Relaxed structures from a DFT study of these cases:
- interstitial H in Ti (P63/mmc)
- a neutral Ti vacancy in Ti (P63/mmc)
- H trapped at a vacancy in Ti (P63/mmc)
- H migration by the interstitial mechanism in Ti (P63/mmc)

They can include metastable forms, forms that only their symmetry keeps from distorting, and reference structures, such as a clean host or a free molecule. Many lattices were held, and may come from another functional. Learned potentials proposed many of the starting structures, and made any amorphous part.

A supercell (1 H and 96 Ti atoms), relaxed in r2SCAN:
97
Lattice="11.7438 0 0 -5.8719 10.1705 0 0 0 13.9178" pbc="T T T"
Ti -0.017 1.705 1.15
Ti 5.886 1.705 1.15
Ti -2.937 6.762 1.15
Ti 2.934 1.736 1.162
Ti 8.807 1.688 1.162
Ti -1.462 4.242 1.162
Ti 1.471 4.235 1.153
Ti 4.397 4.236 1.154
Ti 7.332 4.243 1.162
Ti -0.002 6.787 1.153
Ti 2.934 6.782 1.165
Ti 5.871 6.787 1.154
Ti -4.44 9.304 1.162
Ti -1.435 9.304 1.162
Ti 1.461 9.322 1.154
Ti 4.408 9.321 1.153
H -2.936 10.169 2.321
Ti 7.335 0.849 3.487
Ti 10.283 0.849 3.486
Ti 1.435 0.867 3.477
Ti 4.44 0.867 3.477
Ti 0.002 3.384 3.486
Ti 2.937 3.408 3.49
Ti 5.873 3.384 3.486
Ti 8.809 3.39 3.476
Ti -1.472 5.936 3.487
Ti 1.462 5.928 3.478
Ti 4.412 5.929 3.478
Ti 7.346 5.935 3.486
Ti -2.934 8.434 3.477
Ti 0.017 8.466 3.491
Ti 2.937 8.484 3.478
Ti 5.857 8.466 3.49
Ti -0.001 1.696 5.808
Ti 2.934 1.695 5.796
Ti 5.87 1.696 5.808
Ti 8.807 1.699 5.801
Ti -1.473 4.236 5.801
Ti 1.464 4.242 5.803
Ti 4.406 4.242 5.803
Ti 7.342 4.236 5.802
Ti -2.938 6.78 5.808
Ti 0 6.777 5.803
Ti 2.934 6.781 5.789
Ti 5.87 6.777 5.803
Ti -4.405 9.325 5.795
Ti -1.471 9.325 5.795
Ti 1.47 9.324 5.803
Ti 4.398 9.324 5.803
Ti 1.472 0.845 8.118
Ti 4.402 0.846 8.118
Ti 7.343 0.847 8.123
Ti 10.274 0.847 8.123
Ti 0 3.392 8.123
Ti 2.937 3.385 8.118
Ti 5.874 3.392 8.123
Ti 8.809 3.39 8.12
Ti -1.466 5.93 8.123
Ti 1.472 5.934 8.118
Ti 4.401 5.934 8.118
Ti 7.339 5.93 8.123
Ti -2.935 8.478 8.118
Ti -0.004 8.478 8.118
Ti 2.936 8.472 8.119
Ti 5.877 8.477 8.118
Ti 0.003 1.693 10.439
Ti 2.936 1.692 10.44
Ti 5.867 1.693 10.439
Ti 8.807 1.699 10.439
Ti -1.472 4.237 10.439
Ti 1.466 4.24 10.435
Ti 4.404 4.24 10.435
Ti 7.342 4.236 10.439
Ti -2.937 6.785 10.439
Ti 0 6.778 10.435
Ti 2.935 6.781 10.438
Ti 5.87 6.778 10.434
Ti -4.402 9.325 10.44
Ti -1.472 9.325 10.44
Ti 1.469 9.324 10.435
Ti 4.401 9.323 10.435
Ti 2.938 3.39 12.75
Ti 0.001 8.475 12.75
Ti 5.874 8.474 12.75
Ti 1.47 0.846 12.762
Ti 4.404 0.846 12.763
Ti 7.345 0.847 12.755
Ti 10.273 0.847 12.755
Ti 0 3.394 12.755
Ti 5.874 3.394 12.755
Ti 8.809 3.389 12.768
Ti -1.464 5.929 12.755
Ti 1.473 5.935 12.757
Ti 4.401 5.935 12.756
Ti 7.338 5.929 12.755
Ti -2.934 8.476 12.763
Ti 2.936 8.471 12.757

A supercell (1 H and 96 Ti atoms), relaxed in r2SCAN:
97
Lattice="11.7438 0 0 -5.8719 10.1705 0 0 0 13.9178" pbc="T T T"
Ti -0.001 1.696 1.107
Ti 2.945 1.689 1.149
Ti 8.798 1.689 1.15
Ti 1.463 4.251 1.15
Ti -4.394 9.319 1.15
Ti 4.392 9.318 1.15
Ti 5.871 1.694 1.153
Ti 4.402 4.239 1.158
Ti 7.34 4.238 1.159
Ti -1.469 4.25 1.152
Ti -2.935 6.783 1.153
Ti -0.001 6.785 1.16
Ti 2.933 6.781 1.153
Ti 5.872 6.782 1.159
Ti -1.468 9.324 1.161
Ti 1.466 9.324 1.162
H 0.003 1.692 3.017
Ti 1.537 0.81 3.502
Ti 10.213 0.809 3.502
Ti 4.418 0.854 3.48
Ti 7.329 0.854 3.48
Ti 2.937 3.391 3.478
Ti 5.87 3.391 3.478
Ti 8.806 3.389 3.481
Ti 0 3.462 3.506
Ti -1.478 5.94 3.479
Ti 1.48 5.94 3.479
Ti 4.405 5.932 3.479
Ti 7.342 5.931 3.479
Ti -2.933 8.461 3.479
Ti 0.001 8.475 3.479
Ti 2.937 8.46 3.479
Ti 5.875 8.474 3.48
Ti 2.943 1.697 5.806
Ti 5.873 1.696 5.805
Ti 8.802 1.695 5.806
Ti -1.473 4.245 5.807
Ti 1.472 4.245 5.806
Ti 4.403 4.238 5.8
Ti 7.339 4.238 5.8
Ti -2.936 6.781 5.804
Ti -0.001 6.777 5.79
Ti 2.934 6.781 5.805
Ti 5.871 6.781 5.8
Ti -4.4 9.317 5.806
Ti -1.472 9.326 5.791
Ti 1.471 9.326 5.79
Ti 4.399 9.316 5.806
Ti 0 1.694 5.854
Ti 1.469 0.847 8.128
Ti 4.407 0.845 8.12
Ti 7.341 0.845 8.121
Ti 10.278 0.847 8.127
Ti 0.002 3.389 8.127
Ti 2.938 3.391 8.119
Ti 5.873 3.39 8.12
Ti 8.808 3.39 8.12
Ti -1.465 5.935 8.121
Ti 1.467 5.935 8.12
Ti 4.406 5.932 8.12
Ti 7.341 5.933 8.119
Ti -2.932 8.475 8.121
Ti 0.002 8.475 8.112
Ti 2.935 8.475 8.121
Ti 5.873 8.474 8.119
Ti 0 1.696 10.44
Ti 2.937 1.698 10.436
Ti 5.872 1.697 10.436
Ti 8.806 1.697 10.436
Ti -1.47 4.238 10.437
Ti 1.469 4.239 10.436
Ti 4.404 4.238 10.44
Ti 7.339 4.239 10.439
Ti -2.938 6.78 10.437
Ti -0.001 6.782 10.436
Ti 2.937 6.78 10.436
Ti 5.872 6.781 10.439
Ti -4.405 9.322 10.437
Ti -1.468 9.323 10.436
Ti 1.467 9.323 10.437
Ti 4.404 9.322 10.437
Ti 1.476 0.844 12.756
Ti 4.408 0.846 12.752
Ti 7.338 0.846 12.753
Ti 10.27 0.843 12.756
Ti 0.001 3.398 12.757
Ti 2.934 3.389 12.758
Ti 5.873 3.389 12.758
Ti 8.812 3.389 12.757
Ti -1.466 5.935 12.754
Ti 1.469 5.936 12.752
Ti 4.405 5.933 12.758
Ti 7.341 5.933 12.758
Ti -2.932 8.474 12.753
Ti 0.001 8.476 12.757
Ti 2.933 8.474 12.753
Ti 5.873 8.478 12.758

A supercell (1 H and 95 Ti atoms), relaxed in r2SCAN:
96
Lattice="11.7438 0 0 -5.8719 10.1705 0 0 0 13.9178" pbc="T T T"
Ti 2.958 1.726 1.168
Ti 5.863 1.685 1.167
Ti 8.81 1.752 1.161
Ti -1.527 4.22 1.166
Ti 4.405 4.24 1.171
Ti 7.342 4.226 1.156
Ti 1.507 4.251 1.163
Ti 0.005 6.745 1.167
Ti -2.927 6.786 1.155
Ti 2.921 6.783 1.166
Ti 5.862 6.791 1.156
Ti -4.45 9.284 1.166
Ti -1.501 9.346 1.166
Ti 1.501 9.345 1.154
Ti 4.453 9.296 1.161
Ti 1.475 0.847 3.431
Ti 10.289 0.85 3.431
Ti 0.011 3.386 3.424
Ti 0.011 8.478 3.449
Ti 4.405 0.849 3.491
Ti 7.353 0.849 3.477
Ti 2.938 3.389 3.502
Ti 5.878 3.393 3.477
Ti 8.811 3.389 3.503
Ti -1.466 5.928 3.479
Ti 1.473 5.925 3.492
Ti 4.411 5.933 3.476
Ti 7.339 5.929 3.464
Ti -2.934 8.472 3.479
Ti 2.947 8.482 3.477
Ti 5.875 8.474 3.502
Ti 0 1.697 5.697
Ti 2.922 1.684 5.8
Ti 5.878 1.703 5.8
Ti 8.823 1.68 5.798
Ti -1.444 4.234 5.795
Ti 1.45 4.231 5.799
Ti 4.4 4.237 5.798
Ti 7.338 4.242 5.795
Ti -2.945 6.775 5.794
Ti -0.002 6.799 5.796
Ti 2.946 6.782 5.8
Ti 5.875 6.777 5.796
Ti -4.396 9.343 5.797
Ti -1.453 9.312 5.794
Ti 1.455 9.316 5.791
Ti 4.4 9.344 5.798
Ti 4.398 0.841 8.117
Ti 7.348 0.835 8.117
Ti 1.445 0.862 8.119
Ti 10.306 0.863 8.118
Ti 0.002 3.36 8.117
Ti 2.941 3.39 8.121
Ti 5.873 3.39 8.114
Ti 8.795 3.393 8.111
Ti -1.46 5.934 8.113
Ti 1.462 5.927 8.117
Ti 4.405 5.931 8.114
Ti 7.34 5.93 8.117
Ti -2.929 8.477 8.113
Ti 0.007 8.477 8.12
Ti 2.931 8.485 8.117
Ti 5.871 8.46 8.111
Ti 2.924 1.68 10.443
Ti 5.876 1.698 10.435
Ti 8.816 1.681 10.434
Ti -1.457 4.233 10.428
Ti 1.448 4.235 10.442
Ti 4.395 4.234 10.432
Ti 7.332 4.24 10.438
Ti -2.948 6.772 10.439
Ti -0.006 6.795 10.442
Ti 2.94 6.784 10.435
Ti 5.87 6.774 10.437
Ti -4.403 9.335 10.428
Ti -1.458 9.311 10.443
Ti 4.397 9.338 10.434
Ti 0 1.697 10.546
Ti 1.453 9.315 10.458
Ti 4.407 0.839 12.749
Ti 2.935 3.386 12.749
Ti 8.806 3.389 12.725
Ti 1.465 5.935 12.748
Ti -2.952 8.477 12.75
Ti 5.872 8.471 12.727
Ti 1.459 0.802 12.801
Ti 10.261 0.836 12.795
Ti 7.343 0.858 12.761
Ti -0.044 3.4 12.801
Ti 5.855 3.388 12.753
Ti -1.47 5.913 12.752
Ti 4.395 5.914 12.754
Ti 7.328 5.922 12.764
Ti -0.009 8.467 12.79
Ti 2.948 8.47 12.761
H 1.552 2.592 13.871

A supercell (1 H and 95 Ti atoms), relaxed in r2SCAN:
96
Lattice="11.7438 0 0 -5.8719 10.1705 0 0 0 13.9178" pbc="T T T"
Ti 5.87 1.702 1.159
Ti 2.929 1.756 1.159
Ti 8.806 1.756 1.159
H -0.002 3.181 1.161
Ti -1.539 4.249 1.16
Ti 1.536 4.25 1.159
Ti 4.421 4.234 1.159
Ti 7.317 4.238 1.16
Ti -2.942 6.81 1.159
Ti -0.002 6.768 1.16
Ti 2.937 6.809 1.16
Ti 5.871 6.813 1.159
Ti -4.452 9.323 1.159
Ti 4.446 9.319 1.159
Ti -1.499 9.354 1.16
Ti 1.496 9.352 1.16
Ti 10.277 0.835 3.45
Ti 0.003 3.361 3.397
Ti 1.475 0.836 3.455
Ti 4.402 0.856 3.476
Ti 7.346 0.854 3.476
Ti 2.941 3.396 3.495
Ti 5.875 3.394 3.488
Ti 8.805 3.396 3.496
Ti -1.465 5.928 3.475
Ti 1.468 5.927 3.475
Ti 4.405 5.927 3.467
Ti 7.343 5.926 3.469
Ti -2.944 8.479 3.478
Ti 0.002 8.479 3.452
Ti 2.949 8.479 3.479
Ti 5.873 8.479 3.501
Ti -0.002 1.689 5.701
Ti 2.927 1.685 5.799
Ti 5.872 1.697 5.797
Ti 8.818 1.684 5.798
Ti -1.442 4.227 5.778
Ti 1.44 4.227 5.779
Ti 4.4 4.24 5.801
Ti 7.342 4.24 5.802
Ti -2.94 6.773 5.795
Ti 0 6.798 5.798
Ti 2.938 6.772 5.794
Ti 5.87 6.773 5.791
Ti -4.398 9.332 5.803
Ti -1.459 9.318 5.788
Ti 1.457 9.318 5.79
Ti 4.397 9.333 5.803
Ti 4.402 0.84 8.118
Ti 7.349 0.841 8.119
Ti 1.446 0.857 8.118
Ti 10.299 0.857 8.118
Ti 0.002 3.363 8.118
Ti 2.935 3.396 8.119
Ti 5.874 3.386 8.118
Ti 8.812 3.395 8.118
Ti -1.46 5.92 8.118
Ti 1.465 5.92 8.118
Ti 4.41 5.936 8.118
Ti 7.337 5.936 8.119
Ti -2.921 8.475 8.118
Ti 0.001 8.479 8.119
Ti 2.925 8.474 8.118
Ti 5.875 8.46 8.118
Ti 2.926 1.686 10.437
Ti 5.872 1.698 10.44
Ti 8.818 1.684 10.439
Ti 4.4 4.241 10.435
Ti 7.342 4.24 10.435
Ti -2.94 6.773 10.442
Ti 0 6.798 10.44
Ti 2.939 6.773 10.442
Ti 5.871 6.774 10.446
Ti -4.398 9.333 10.433
Ti -1.459 9.318 10.449
Ti 1.457 9.318 10.448
Ti 4.397 9.335 10.433
Ti -0.002 1.69 10.533
Ti -1.442 4.227 10.458
Ti 1.44 4.227 10.457
Ti 2.942 3.397 12.741
Ti 5.875 3.395 12.749
Ti 8.805 3.397 12.741
Ti 5.873 8.48 12.735
Ti 1.474 0.837 12.781
Ti 10.277 0.837 12.786
Ti 4.402 0.857 12.761
Ti 7.347 0.855 12.761
Ti 0.003 3.362 12.838
Ti -1.464 5.928 12.762
Ti 1.469 5.929 12.762
Ti 4.405 5.927 12.77
Ti 7.343 5.927 12.768
Ti -2.944 8.48 12.759
Ti 0.002 8.48 12.786
Ti 2.95 8.48 12.758
